Crystal record: Ni7Tl (Fm-3m)

This crystal was modelled from Ni7In (Fm-3m; itself a constructed crystal) by replacing In by Tl.

Method
Structure relaxed by r2SCAN in the program VASP. Also run on that structure: OFR2 (VASP). Relaxed separately: PBEsol (Quantum ESPRESSO) and the machine-learned potential MACE-MPA-0.

Computing times, on virtual CPUs of a shared Intel Xeon server
Method | k-points | One run
r2SCAN (VASP) | 9×9×9 | not given
r2SCAN (GPAW) | 9×9×9 | 5.3 min on 8 CPUs
PBEsol (Quantum ESPRESSO) | 9×9×9 | not given
OFR2 (VASP) | 9×9×9 | not given
MACE-MPA-0 | n/a | under 1 s on 1 CPU
PBEsol+DMFT (w2dynamics) | 14×14×14 | not given
One run is the wall time to compute the 8-atom cell from scratch, at fixed geometry with those k-points, plus any analysis of its bands, orbitals and charges, which differs between methods. DMFT's k-points and times are for primitive cells, which can have fewer atoms, and one run covers its bands and all the iterations of its loop.

r2SCAN tends to overstate a metal's moments. OFR2 is an orbital-free form of r2SCAN, made for metals, which takes the density's Laplacian in place of the kinetic energy density. The density of states is a broadened average over interpolated bands, and can be 20% or more from the value at the Fermi level itself. The spins were started parallel, and another order may lie lower.

Structure
{"space_group": "Fm-3m (No. 225)", "abc_angstrom": [7.254, 7.254, 7.254], "angles": [90, 90, 90], "sites": [["Ni", "4a", 0, 0, 0], ["Ni", "24d", 0, 0.25, 0.25], ["Tl", "4b", 0, 0, 0.5]]}

Stability
At 0 K, MACE-MPA-0 finds no imaginary vibration in a supercell of 64 atoms. In r2SCAN it is unstable against its elements.

Properties
Property | Method and value
Formation energy (eV/atom) | r2SCAN gives 0.206, PBEsol gives 0.181, MACE-MPA-0 gives 0.191
Spin moment per atom (μB) | r2SCAN gives 0.51, PBEsol gives 0.40, OFR2 gives 0.43
Volume per atom (Å³) | r2SCAN gives 11.93, PBEsol gives 11.71, MACE-MPA-0 gives 12.28
Bulk modulus (GPa) | MACE-MPA-0 gives 170
Density of states at E_F (states/eV per atom) | r2SCAN gives 1.15, PBEsol gives 1.42, OFR2 gives 1.33

It has no band gap in r2SCAN, and the states at the Fermi level are mainly Ni d. Dynamical mean-field theory (PBEsol+DMFT in w2dynamics; U = 8.5 eV and J = 0.93 eV on Ni d) describes the paramagnet at 600 K. Such results depend on U and J. The paramagnet is a Fermi liquid. It has a mass enhancement of 2.3 and no large unscreened d moment.